Relaxed crystal structures

Sc32Mg16CO15 (R-3m), no spin, relaxed in r2SCAN:
{"group": "R-3m", "cell": {"a": 12.923, "c": 23.013}, "sites": [["C", "3b", 0, 0, 0.5], ["O", "18g", 0.2497, 0, 0.5], ["O", "9d", 0.5, 0, 0.5], ["O", "18h", 0.25, 0.75, 0.5003], ["Mg", "3a", 0, 0, 0], ["Mg", "18f", 0.2508, 0, 0], ["Mg", "9e", 0.5, 0, 0], ["Mg", "18h", 0.2496, 0.7504, -0.0015], ["Sc", "6c", 0, 0, 0.2188], ["Sc", "36i", 0.2499, 0.0004, 0.2189], ["Sc", "18h", 0.5006, 0.4994, 0.2192], ["Sc", "18h", 0.2495, 0.7505, 0.2198], ["Sc", "18h", 0.7502, 0.2498, 0.2196]]}

Sc2MgC (R-3m), no spin, relaxed in r2SCAN:
{"group": "R-3m", "cell": {"a": 3.312, "c": 24.344}, "sites": [["Sc", "6c", 0, 0, 0.2172], ["Mg", "3a", 0, 0, 0], ["C", "3b", 0, 0, 0.5]]}

Sc32Mg16BO16 (R3m), no spin, relaxed in r2SCAN:
{"group": "R3m", "cell": {"a": 12.968, "c": 23.11}, "sites": [["B", "3a", 0, 0, 0.5008], ["O", "3a", 0, 0, 0.0746], ["O", "18c", 0.2521, -0.0011, 0.5002], ["O", "9b", 0.5009, 0.4991, 0.4996], ["O", "9b", 0.2505, 0.7495, 0.5007], ["O", "9b", 0.7475, 0.2525, 0.5008], ["Mg", "3a", 0, 0, -0.0092], ["Mg", "18c", 0.2548, -0.0013, -0.0008], ["Mg", "9b", 0.4996, 0.5004, 0.0004], ["Mg", "9b", 0.249, 0.751, -0.001], ["Mg", "9b", 0.7503, 0.2497, 0.0018], ["Sc", "3a", 0, 0, 0.2227], ["Sc", "18c", 0.2492, -0.0009, 0.2191], ["Sc", "9b", 0.501, 0.499, 0.2191], ["Sc", "9b", 0.2462, 0.7538, 0.2209], ["Sc", "9b", 0.7512, 0.2488, 0.2191], ["Sc", "3a", 0, 0, 0.7814], ["Sc", "18c", 0.2494, -0.0014, 0.781], ["Sc", "9b", 0.5009, 0.4991, 0.782], ["Sc", "9b", 0.2507, 0.7493, 0.7784], ["Sc", "9b", 0.7534, 0.2466, 0.7803]]}
